Relaxed surfaces of SrAu2Se2 (I41/amd)

Miller indices refer to the conventional cell with roughly a = 6.4 Å, c = 13.4 Å. A slab's termination, or an adsorbate's site, needn't be the most stable one. Unless it was free, the lattice is the bulk crystal's, which may come from another functional.

A (103) slab (24 Au, 24 Se and 12 Sr atoms), relaxed in r2SCAN with the first 22 atoms held:
60
Lattice="12.0654 0 0 3.358 12.2796 0 0 0 26.3188" pbc="T T F"
Au 2.987 4.132 11.34
Au 4.666 10.272 11.34
Se 4.226 0.494 11.649
Se 5.905 6.634 11.649
Se 10.259 5.443 12.558
Se 11.938 11.583 12.558
Sr 9.517 2.347 12.704
Sr 11.197 8.486 12.704
Au 5.662 1.751 13.159
Au 6.501 4.821 13.159
Au 12.534 4.821 13.159
Au 7.341 7.891 13.159
Au 8.18 10.961 13.159
Au 14.213 10.961 13.159
Sr 1.806 1.156 13.614
Sr 3.485 7.296 13.614
Se 2.743 4.199 13.76
Se 4.422 10.339 13.76
Se 7.097 3.008 14.67
Se 8.776 9.148 14.67
Au 10.015 5.51 14.979
Au 11.694 11.65 14.979
Se 13.251 11.396 7.739
Se 11.132 5.166 7.979
Au 8.828 1.132 8.675
Se 3.301 4.077 8.902
Se 5.209 10.142 8.949
Sr 2.288 1.107 9.3
Sr 3.931 7.201 9.341
Au 5.561 3.392 9.443
Au 12.466 6.47 9.526
Au 13.378 9.719 9.528
Au 11.295 0.04 9.587
Au 11.633 3.429 9.575
Au 7.479 9.5 9.565
Sr 8.837 5.947 9.898
Se 7.853 2.896 10.041
Se 9.787 8.84 9.957
Sr 10.1 11.798 10.16
Se 13.725 7.869 11.101
Se 12.144 1.667 11.202
Se 11.244 1.836 15.117
Se 13.022 7.913 15.218
Sr 4.581 3.984 16.158
Se 3.47 0.607 16.278
Se 4.894 6.942 16.362
Sr 5.845 9.835 16.421
Au 11.755 0.074 16.744
Au 12.093 3.463 16.732
Au 13.369 6.063 16.791
Au 7.202 6.282 16.754
Au 14.281 9.312 16.793
Au 5.762 0.11 16.876
Sr 9.035 2.395 17.019
Sr 10.751 8.581 16.978
Se 9.472 5.64 17.37
Se 11.38 11.705 17.416
Au 2.496 2.37 17.643
Se 3.549 10.616 18.34
Se 1.43 4.386 18.58

A (103) slab (40 Au, 40 Se and 20 Sr atoms), relaxed in r2SCAN with the first 34 atoms held:
100
Lattice="12.0654 0 0 3.358 12.2796 0 0 0 33.5981" pbc="T T F"
Sr 1.806 1.156 13.614
Sr 3.485 7.296 13.614
Se 2.743 4.199 13.76
Se 4.422 10.339 13.76
Se 7.097 3.008 14.67
Se 8.776 9.148 14.67
Au 10.015 5.51 14.979
Au 11.694 11.65 14.979
Se 11.254 1.872 15.288
Se 12.933 8.011 15.288
Se 3.543 0.681 16.198
Se 5.222 6.821 16.198
Sr 4.48 3.724 16.344
Sr 6.159 9.864 16.344
Au 5.818 0.059 16.799
Au 11.85 0.059 16.799
Au 12.69 3.129 16.799
Au 7.497 6.199 16.799
Au 13.529 6.199 16.799
Au 14.369 9.268 16.799
Sr 8.834 2.533 17.254
Sr 10.513 8.673 17.254
Se 9.772 5.576 17.4
Se 11.451 11.716 17.4
Se 2.06 4.386 18.31
Se 3.739 10.526 18.31
Au 3.299 0.748 18.619
Au 4.978 6.887 18.619
Se 6.217 3.249 18.928
Se 7.896 9.389 18.928
Se 10.571 2.058 19.838
Se 12.25 8.198 19.838
Sr 11.509 5.101 19.984
Sr 13.188 11.241 19.984
Se 13.464 11.271 7.694
Se 11.314 5.101 7.94
Au 8.938 0.956 8.599
Se 3.48 4.166 8.903
Se 5.398 10.215 8.948
Sr 2.306 1.265 9.306
Au 5.706 3.348 9.379
Sr 3.98 7.346 9.366
Au 12.576 6.408 9.543
Au 7.654 9.494 9.509
Au 13.482 9.637 9.519
Au 11.717 3.385 9.582
Au 14.777 12.244 9.582
Sr 8.972 5.885 9.815
Se 7.988 2.766 9.926
Se 9.95 8.798 9.873
Sr 10.098 11.8 10.154
Se 12.109 1.625 11.24
Se 13.723 7.84 11.171
Au 3.196 4.168 11.34
Au 4.948 10.243 11.354
Se 6.105 6.575 11.489
Se 4.219 0.509 11.636
Se 10.253 5.364 12.567
Se 11.94 11.536 12.568
Sr 9.412 2.3 12.698
Sr 11.08 8.435 12.71
Au 5.664 1.774 13.132
Au 6.554 4.776 13.065
Au 12.539 4.795 13.15
Au 7.407 7.899 13.064
Au 8.15 10.928 13.114
Au 14.221 10.94 13.155
Au 0.776 1.463 20.448
Au 2.452 7.597 20.443
Au 6.761 1.481 20.533
Au 7.651 4.484 20.466
Au 8.522 7.609 20.484
Au 9.265 10.638 20.535
Sr 3.902 3.957 20.9
Sr 5.593 10.102 20.888
Se 3.062 0.893 21.031
Se 4.733 7.001 21.03
Se 9.096 5.749 21.962
Se 10.568 11.962 22.109
Au 11.725 8.294 22.244
Au 10.118 2.089 22.258
Se 13.271 4.632 22.358
Se 2.949 10.697 22.427
Sr 6.574 6.736 23.444
Se 5.327 3.491 23.672
Se 6.722 9.739 23.725
Sr 4.342 0.373 23.783
Au 1.597 2.872 24.016
Au 1.896 6.293 24.016
Au 3.191 8.9 24.079
Au 9.019 9.043 24.089
Au 4.096 12.129 24.055
Au 7.608 2.909 24.219
Sr 12.693 11.191 24.233
Sr 11.009 4.992 24.292
Se 9.835 2.091 24.695
Se 11.274 8.321 24.65
Au 4.377 5.301 24.999
Se 2.001 1.156 25.658
Se 3.208 7.266 25.904
